Relaxed structures from a DFT study of CH3C(C)CHC(CH3)CO adsorbed on Ru(0001)

They can include metastable forms and reference structures, such as a clean host or a free molecule. Learned potentials proposed many of the starting structures, and made any amorphous part.

A slab (C7H7ORu64), relaxed in rev-vdW-DF2 with the first 32 atoms held:
79
Lattice="10.8425 0 0 -5.4212 9.3898 0 0 0 25" pbc="T T F"
Ru 0 1.565 6
Ru 2.711 1.565 6
Ru 5.421 1.565 6
Ru 8.132 1.565 6
Ru -1.355 3.912 6
Ru 1.355 3.912 6
Ru 4.066 3.912 6
Ru 6.777 3.912 6
Ru -2.711 6.26 6
Ru 0 6.26 6
Ru 2.711 6.26 6
Ru 5.421 6.26 6
Ru -4.066 8.607 6
Ru -1.355 8.607 6
Ru 1.355 8.607 6
Ru 4.066 8.607 6
Ru 1.355 0.783 8.138
Ru 4.066 0.783 8.138
Ru 6.777 0.783 8.138
Ru 9.487 0.783 8.138
Ru 0 3.13 8.138
Ru 2.711 3.13 8.138
Ru 5.421 3.13 8.138
Ru 8.132 3.13 8.138
Ru -1.355 5.477 8.138
Ru 1.355 5.477 8.138
Ru 4.066 5.477 8.138
Ru 6.777 5.477 8.138
Ru -2.711 7.825 8.138
Ru 0 7.825 8.138
Ru 2.711 7.825 8.138
Ru 5.421 7.825 8.138
Ru 1.349 8.607 10.244
Ru 8.126 1.548 10.259
Ru 0.011 1.562 10.263
Ru 2.71 1.565 10.273
Ru 5.428 1.554 10.265
Ru -1.348 3.911 10.265
Ru 1.363 3.901 10.274
Ru 4.074 3.907 10.28
Ru 6.784 3.904 10.266
Ru -2.699 6.257 10.261
Ru 0.004 6.263 10.27
Ru 2.717 6.255 10.279
Ru 5.428 6.256 10.268
Ru -4.06 8.603 10.268
Ru -1.343 8.606 10.262
Ru 4.074 8.605 10.268
Ru 1.377 0.771 12.325
Ru 4.043 0.803 12.329
Ru 0.033 3.144 12.316
Ru 2.709 3.125 12.331
Ru 5.406 3.132 12.329
Ru 8.114 3.156 12.346
Ru 1.355 5.426 12.323
Ru 4.085 5.446 12.324
Ru -1.336 5.502 12.326
Ru 6.776 5.501 12.318
Ru -2.699 7.824 12.333
Ru 5.461 7.805 12.328
Ru 9.54 0.769 12.377
Ru -0.079 7.777 12.4
Ru 2.775 7.765 12.422
Ru 6.775 0.821 12.506
C 1.24 8.551 13.648
C 8.025 1.515 14.02
O 7.944 2.767 14.379
C 9.094 0.679 14.537
C 2.202 7.964 14.531
C 3.466 8.631 14.612
H 1.122 6.141 14.966
H 4.274 8.075 15.105
H -0.501 2.314 15.215
C 1.928 6.761 15.393
H 0.199 0.692 15.473
C -0.734 1.275 15.487
H 2.83 6.141 15.509
H 1.603 7.088 16.396
H 9.715 1.277 16.519

A slab (C7H7ORu64), relaxed in rev-vdW-DF2 with the first 32 atoms held:
79
Lattice="10.8425 0 0 -5.4212 9.3898 0 0 0 25" pbc="T T F"
Ru 0 1.565 6
Ru 2.711 1.565 6
Ru 5.421 1.565 6
Ru 8.132 1.565 6
Ru -1.355 3.912 6
Ru 1.355 3.912 6
Ru 4.066 3.912 6
Ru 6.777 3.912 6
Ru -2.711 6.26 6
Ru 0 6.26 6
Ru 2.711 6.26 6
Ru 5.421 6.26 6
Ru -4.066 8.607 6
Ru -1.355 8.607 6
Ru 1.355 8.607 6
Ru 4.066 8.607 6
Ru 1.355 0.783 8.138
Ru 4.066 0.783 8.138
Ru 6.777 0.783 8.138
Ru 9.487 0.783 8.138
Ru 0 3.13 8.138
Ru 2.711 3.13 8.138
Ru 5.421 3.13 8.138
Ru 8.132 3.13 8.138
Ru -1.355 5.477 8.138
Ru 1.355 5.477 8.138
Ru 4.066 5.477 8.138
Ru 6.777 5.477 8.138
Ru -2.711 7.825 8.138
Ru 0 7.825 8.138
Ru 2.711 7.825 8.138
Ru 5.421 7.825 8.138
Ru 2.717 1.54 10.237
Ru 4.078 3.914 10.246
Ru 2.71 6.257 10.25
Ru 0.015 1.548 10.277
Ru 5.421 1.556 10.296
Ru 8.142 1.56 10.269
Ru -1.357 3.913 10.274
Ru 1.348 3.918 10.264
Ru 6.792 3.909 10.269
Ru -2.703 6.24 10.277
Ru 0.004 6.252 10.253
Ru 5.435 6.258 10.258
Ru -4.059 8.612 10.278
Ru -1.358 8.61 10.286
Ru 1.367 8.602 10.276
Ru 4.068 8.608 10.267
Ru 6.765 0.792 12.337
Ru 9.515 0.783 12.334
Ru 5.456 3.132 12.341
Ru 8.128 3.119 12.332
Ru -0.04 3.15 12.325
Ru -1.331 5.474 12.333
Ru 4.098 5.463 12.344
Ru 6.802 5.477 12.326
Ru -2.724 7.764 12.333
Ru -0.028 7.848 12.327
Ru 5.451 7.844 12.326
Ru 1.299 0.732 12.42
Ru 4.14 0.729 12.418
Ru 2.692 3.148 12.354
Ru 1.355 5.434 12.402
Ru 2.696 7.836 12.382
C 2.727 1.511 13.631
C 2.625 5.912 13.993
C 3.732 3.645 14.272
H 4.758 3.196 14.394
O 2.492 7.169 14.357
C 2.641 2.69 14.464
C 3.701 5.1 14.523
H 0.589 2.45 15.095
C 1.515 2.943 15.428
H 4.739 6.754 15.449
H 5.629 5.2 15.488
H 1.324 4.018 15.552
C 4.634 5.667 15.563
H 1.786 2.522 16.412
H 4.24 5.466 16.575

A slab (C7H7ORu64), relaxed in rev-vdW-DF2 with the first 32 atoms held:
79
Lattice="10.8425 0 0 -5.4212 9.3898 0 0 0 25" pbc="T T F"
Ru 0 1.565 6
Ru 2.711 1.565 6
Ru 5.421 1.565 6
Ru 8.132 1.565 6
Ru -1.355 3.912 6
Ru 1.355 3.912 6
Ru 4.066 3.912 6
Ru 6.777 3.912 6
Ru -2.711 6.26 6
Ru 0 6.26 6
Ru 2.711 6.26 6
Ru 5.421 6.26 6
Ru -4.066 8.607 6
Ru -1.355 8.607 6
Ru 1.355 8.607 6
Ru 4.066 8.607 6
Ru 1.355 0.783 8.138
Ru 4.066 0.783 8.138
Ru 6.777 0.783 8.138
Ru 9.487 0.783 8.138
Ru 0 3.13 8.138
Ru 2.711 3.13 8.138
Ru 5.421 3.13 8.138
Ru 8.132 3.13 8.138
Ru -1.355 5.477 8.138
Ru 1.355 5.477 8.138
Ru 4.066 5.477 8.138
Ru 6.777 5.477 8.138
Ru -2.711 7.825 8.138
Ru 0 7.825 8.138
Ru 2.711 7.825 8.138
Ru 5.421 7.825 8.138
Ru -2.709 6.262 10.242
Ru 0.009 6.255 10.243
Ru 5.412 6.253 10.226
Ru 8.145 1.548 10.256
Ru 0.007 1.552 10.257
Ru 2.72 1.558 10.262
Ru 5.441 1.563 10.267
Ru -1.352 3.919 10.271
Ru 1.356 3.905 10.27
Ru 4.079 3.912 10.277
Ru 6.795 3.917 10.272
Ru 2.726 6.258 10.27
Ru -4.057 8.601 10.272
Ru -1.34 8.591 10.278
Ru 1.356 8.603 10.275
Ru 4.074 8.607 10.284
Ru 9.492 0.74 12.33
Ru 1.377 0.756 12.32
Ru 4.075 0.791 12.328
Ru 6.768 0.756 12.325
Ru 2.749 3.104 12.317
Ru 5.391 3.105 12.335
Ru 1.384 5.501 12.34
Ru 4.109 5.468 12.317
Ru -0.018 7.841 12.334
Ru 2.739 7.837 12.323
Ru 5.44 7.801 12.322
Ru -2.693 7.855 12.335
Ru 0.033 3.094 12.374
Ru 8.123 3.056 12.448
Ru 6.797 5.517 12.394
Ru -1.335 5.465 12.539
C 8.027 4.765 13.739
C -0.076 4.776 14.038
O 0.957 5.486 14.388
C -0.24 3.42 14.537
C -1.581 2.853 14.604
C 8.036 3.606 14.573
H 5.925 3.588 15.031
H 9.204 1.866 15.08
H 1.808 3.18 15.197
H 0.775 1.744 15.446
C 6.873 3.198 15.437
H 6.801 2.102 15.516
C 0.798 2.844 15.473
H 0.606 3.171 16.51
H 7 3.608 16.454

A slab (C7H7ORu64), relaxed in rev-vdW-DF2 with the first 32 atoms held:
79
Lattice="10.8425 0 0 -5.4212 9.3898 0 0 0 25" pbc="T T F"
Ru 0 1.565 6
Ru 2.711 1.565 6
Ru 5.421 1.565 6
Ru 8.132 1.565 6
Ru -1.355 3.912 6
Ru 1.355 3.912 6
Ru 4.066 3.912 6
Ru 6.777 3.912 6
Ru -2.711 6.26 6
Ru 0 6.26 6
Ru 2.711 6.26 6
Ru 5.421 6.26 6
Ru -4.066 8.607 6
Ru -1.355 8.607 6
Ru 1.355 8.607 6
Ru 4.066 8.607 6
Ru 1.355 0.783 8.138
Ru 4.066 0.783 8.138
Ru 6.777 0.783 8.138
Ru 9.487 0.783 8.138
Ru 0 3.13 8.138
Ru 2.711 3.13 8.138
Ru 5.421 3.13 8.138
Ru 8.132 3.13 8.138
Ru -1.355 5.477 8.138
Ru 1.355 5.477 8.138
Ru 4.066 5.477 8.138
Ru 6.777 5.477 8.138
Ru -2.711 7.825 8.138
Ru 0 7.825 8.138
Ru 2.711 7.825 8.138
Ru 5.421 7.825 8.138
Ru -2.693 6.265 10.245
Ru 0.006 1.56 10.265
Ru 2.715 1.559 10.26
Ru 5.428 1.563 10.269
Ru 8.136 1.558 10.262
Ru -1.357 3.926 10.262
Ru 1.356 3.912 10.266
Ru 4.073 3.909 10.269
Ru 6.779 3.906 10.265
Ru 0 6.263 10.268
Ru 2.719 6.255 10.279
Ru 5.425 6.257 10.274
Ru -4.049 8.601 10.269
Ru -1.35 8.6 10.262
Ru 1.369 8.609 10.274
Ru 4.066 8.608 10.274
Ru 9.489 0.75 12.315
Ru 1.372 0.75 12.323
Ru 4.061 0.777 12.334
Ru 6.768 0.769 12.325
Ru 0.035 3.134 12.343
Ru 2.735 3.124 12.316
Ru 5.387 3.102 12.331
Ru 1.375 5.494 12.327
Ru 4.037 5.476 12.326
Ru 0.037 7.84 12.329
Ru 2.713 7.827 12.331
Ru 5.386 7.848 12.321
Ru 8.094 3.089 12.378
Ru 6.696 5.452 12.422
Ru -2.704 7.923 12.402
Ru -1.316 5.459 12.502
C -2.691 6.389 13.642
C -1.339 4.03 14.018
O -0.217 3.472 14.379
C 8.243 3.525 14.536
C 7.16 5.855 14.528
C 7.105 4.426 14.613
H 6.118 7.702 14.955
H 6.218 4.008 15.109
H 9.028 1.625 15.216
C 6.261 6.699 15.39
H 7.275 1.839 15.478
C 8.249 2.35 15.489
H 5.276 6.225 15.521
H 6.717 6.829 16.387
H 8.453 2.691 16.519
